Relaxed structures: Pm-3m VRh3(110) on Pm-3m LaAlO3(110)

1 cell of VRh3(110) on 1 of LaAlO3(110), with [001] along [001]; the film is strained by +0.1% and +0.1% in the plane and +0.1% along its normal. The learned potential PET-MAD placed the film on the substrate, for up to three pairs of terminations. DFT then relaxed up to 6 Å on each side of the interface, with the rest of the substrate held and the rest of the film rigid, and the same atoms of each slab alone.

The interface (7 Al, 7 La, 21 O, 15 Rh and 5 V atoms), relaxed in r2SCAN+rVV10:
55
Lattice="3.7748 0 0 0 5.3384 0 0 0 44.8" pbc="T T F"
O 1.888 4.324 6.68
O 0.001 2.528 7.581
La 0.001 5.275 7.645
Al 1.889 2.824 7.754
O 1.889 1.278 8.889
O 1.887 3.895 9.206
O 0 0.019 10.364
Al 1.888 0.003 10.364
La 3.773 2.647 10.39
O 1.888 1.38 11.658
O 1.89 4.064 11.772
La 0 0 13.04
O 0 2.669 13.04
Al 1.887 2.669 13.04
O 1.887 1.335 14.375
O 1.887 4.004 14.375
O 0 0 15.71
Al 1.887 0 15.71
La 0 2.669 15.71
O 1.887 1.335 17.044
O 1.887 4.004 17.044
La 0 0 18.379
O 0 2.669 18.379
Al 1.887 2.669 18.379
O 1.887 4.057 19.657
O 1.887 1.381 19.78
La 0 2.666 21.036
O 0 0.016 21.061
Al 1.888 5.317 21.06
O 1.888 3.878 22.243
O 1.888 1.185 22.564
O 0 2.59 23.627
Al 1.888 2.705 23.649
La 0.001 0.019 23.785
O 1.888 4.168 24.777
Rh 1.889 1.287 26.4
V 1.889 3.809 26.549
Rh 0.002 2.579 27.609
Rh 0.002 5.237 27.599
V 1.889 1.225 29.063
Rh 1.889 3.917 29.057
Rh 0.002 2.571 30.344
Rh 0.002 5.245 30.333
Rh 1.889 1.237 31.67
V 1.889 3.906 31.67
Rh 0.002 2.571 33.004
Rh 0.002 5.24 33.004
Rh 1.89 3.906 34.3
V 1.893 1.238 34.354
Rh 0.001 2.565 35.632
Rh 0.001 5.245 35.634
Rh 1.889 1.238 36.929
V 1.893 3.907 37.053
Rh 0.005 2.615 38.21
Rh 0.003 5.192 38.21

The strained slab of Pm-3m VRh3(110) alone (15 Rh and 5 V atoms), relaxed in r2SCAN+rVV10:
20
Lattice="3.7748 0 0 0 5.3384 0 0 0 25.6" pbc="T T F"
Rh 1.892 1.239 6.918
V 1.893 3.909 7.083
Rh 0.004 2.587 8.044
Rh 0.004 5.228 8.044
V 1.894 1.24 9.471
Rh 1.892 3.907 9.457
Rh 0.005 2.574 10.797
Rh 0.005 5.242 10.798
Rh 1.892 1.239 12.134
V 1.892 3.908 12.134
Rh 0.005 2.574 13.467
Rh 0.005 5.243 13.467
V 1.896 1.24 14.817
Rh 1.893 3.908 14.763
Rh 0.004 2.568 16.095
Rh 0.004 5.247 16.097
Rh 1.893 1.24 17.392
V 1.897 3.909 17.516
Rh 0.008 2.617 18.673
Rh 0.006 5.195 18.673

The interface (7 Al, 7 La, 21 O, 15 Rh and 5 V atoms), relaxed in r2SCAN+rVV10:
55
Lattice="3.7748 0 0 0 5.3384 0 0 0 44.8" pbc="T T F"
O 1.888 4.324 6.509
O 0.001 2.528 7.41
La 0.001 5.275 7.474
Al 1.889 2.824 7.583
O 1.889 1.278 8.718
O 1.887 3.895 9.035
O 0 0.019 10.194
Al 1.888 0.003 10.193
La 3.773 2.647 10.219
O 1.888 1.38 11.487
O 1.89 4.064 11.602
La 0 0 12.87
O 0 2.669 12.87
Al 1.887 2.669 12.87
O 1.887 1.335 14.204
O 1.887 4.004 14.204
O 0 0 15.539
Al 1.887 0 15.539
La 0 2.669 15.539
O 1.887 1.335 16.873
O 1.887 4.004 16.873
La 0 0 18.208
O 0 2.669 18.208
Al 1.887 2.669 18.208
O 1.887 4.049 19.498
O 1.887 1.38 19.599
O 0 0.021 20.875
La 0 2.66 20.853
Al 1.887 5.332 20.898
O 1.887 3.914 22.102
O 1.888 1.224 22.376
O 0 2.682 23.417
Al 1.888 2.713 23.484
La 0 5.25 23.626
O 1.888 4.128 24.731
Rh 0.002 2.03 25.467
V 1.889 3.333 26.532
Rh 1.89 0.567 26.714
Rh 0.002 4.524 27.895
Rh 0.002 1.849 27.977
V 1.89 0.525 29.233
Rh 1.889 3.196 29.275
Rh 0.002 1.875 30.614
Rh 0.002 4.532 30.588
Rh 1.89 0.532 31.92
V 1.89 3.202 31.92
Rh 0.001 1.87 33.223
Rh 0.001 4.539 33.243
Rh 1.889 3.205 34.54
V 1.892 0.521 34.616
Rh 0.001 1.831 35.849
Rh 0.002 4.545 35.928
V 1.891 3.258 37.09
Rh 1.89 0.572 37.19
Rh 0.009 2.551 38.323

The strained slab of Pm-3m VRh3(110) alone (15 Rh and 5 V atoms), relaxed in r2SCAN+rVV10:
20
Lattice="3.7748 0 0 0 5.3384 0 0 0 25.92" pbc="T T F"
Rh 0.004 2.71 6.56
Rh 1.891 0.583 7.66
V 1.891 3.206 7.828
Rh 0.003 4.531 8.929
Rh 0.003 1.823 9.01
V 1.891 0.527 10.258
Rh 1.891 3.205 10.329
Rh 0.003 1.865 11.64
Rh 0.003 4.533 11.636
Rh 1.891 0.535 12.964
V 1.891 3.204 12.964
Rh 0.002 1.873 14.267
Rh 0.002 4.541 14.287
Rh 1.89 3.207 15.584
V 1.893 0.523 15.66
Rh 0.003 1.834 16.893
Rh 0.003 4.547 16.972
V 1.892 3.261 18.134
Rh 1.891 0.574 18.234
Rh 0.011 2.554 19.367

The interface (7 Al, 7 La, 21 O, 15 Rh and 5 V atoms), relaxed in r2SCAN+rVV10:
55
Lattice="3.7748 0 0 0 5.3384 0 0 0 44.8" pbc="T T F"
O 1.888 4.324 6.66
O 0.001 2.528 7.56
La 0.001 5.275 7.624
Al 1.889 2.824 7.733
O 1.889 1.278 8.868
O 1.887 3.895 9.186
O 0 0.019 10.344
Al 1.888 0.003 10.343
La 3.773 2.647 10.369
O 1.888 1.38 11.637
O 1.89 4.064 11.752
La 0 0 13.02
O 0 2.669 13.02
Al 1.887 2.669 13.02
O 1.887 1.335 14.354
O 1.887 4.004 14.354
O 0 0 15.689
Al 1.887 0 15.689
La 0 2.669 15.689
O 1.887 1.335 17.024
O 1.887 4.004 17.024
La 0 0 18.358
O 0 2.669 18.358
Al 1.887 2.669 18.358
O 1.887 4.062 19.638
O 1.887 1.389 19.76
O 0.001 0.026 21.038
La 0.001 2.67 21.017
Al 1.888 5.332 21.038
O 1.888 3.903 22.226
O 1.888 1.208 22.542
O 0 2.623 23.615
Al 1.888 2.736 23.615
La 0.001 0 23.769
O 1.888 4.172 24.806
Rh 1.89 2.77 26.429
Rh 1.89 0.117 26.491
V 0.002 1.428 27.579
Rh 0.003 4.077 27.835
Rh 1.89 0.079 29.08
Rh 1.89 2.73 29.077
Rh 0.003 1.409 30.405
V 0.003 4.08 30.356
Rh 1.89 0.075 31.716
Rh 1.89 2.744 31.716
V 0.003 1.409 33.05
Rh 0.003 4.079 33.05
Rh 1.89 0.07 34.38
Rh 1.89 2.747 34.378
Rh 0.003 1.408 35.697
V 0.003 4.081 35.711
Rh 1.891 0.089 37.101
Rh 1.89 2.729 37.098
V 0.003 1.409 38.11
Rh 0.003 4.075 38.256

The strained slab of Pm-3m VRh3(110) alone (15 Rh and 5 V atoms), relaxed in r2SCAN+rVV10:
20
Lattice="3.7748 0 0 0 5.3384 0 0 0 25.6" pbc="T T F"
Rh 1.893 0.177 6.915
Rh 1.893 2.746 6.914
V 0.007 1.461 8.098
Rh 0.005 4.13 8.206
Rh 1.893 0.121 9.502
Rh 1.893 2.802 9.502
Rh 0.006 1.461 10.829
V 0.007 4.13 10.791
Rh 1.893 0.127 12.133
Rh 1.893 2.796 12.133
V 0.006 1.461 13.466
Rh 0.006 4.13 13.466
Rh 1.893 0.121 14.797
Rh 1.893 2.799 14.795
Rh 0.005 1.46 16.114
V 0.005 4.133 16.128
Rh 1.893 0.141 17.518
Rh 1.892 2.78 17.515
V 0.005 1.461 18.527
Rh 0.005 4.127 18.673
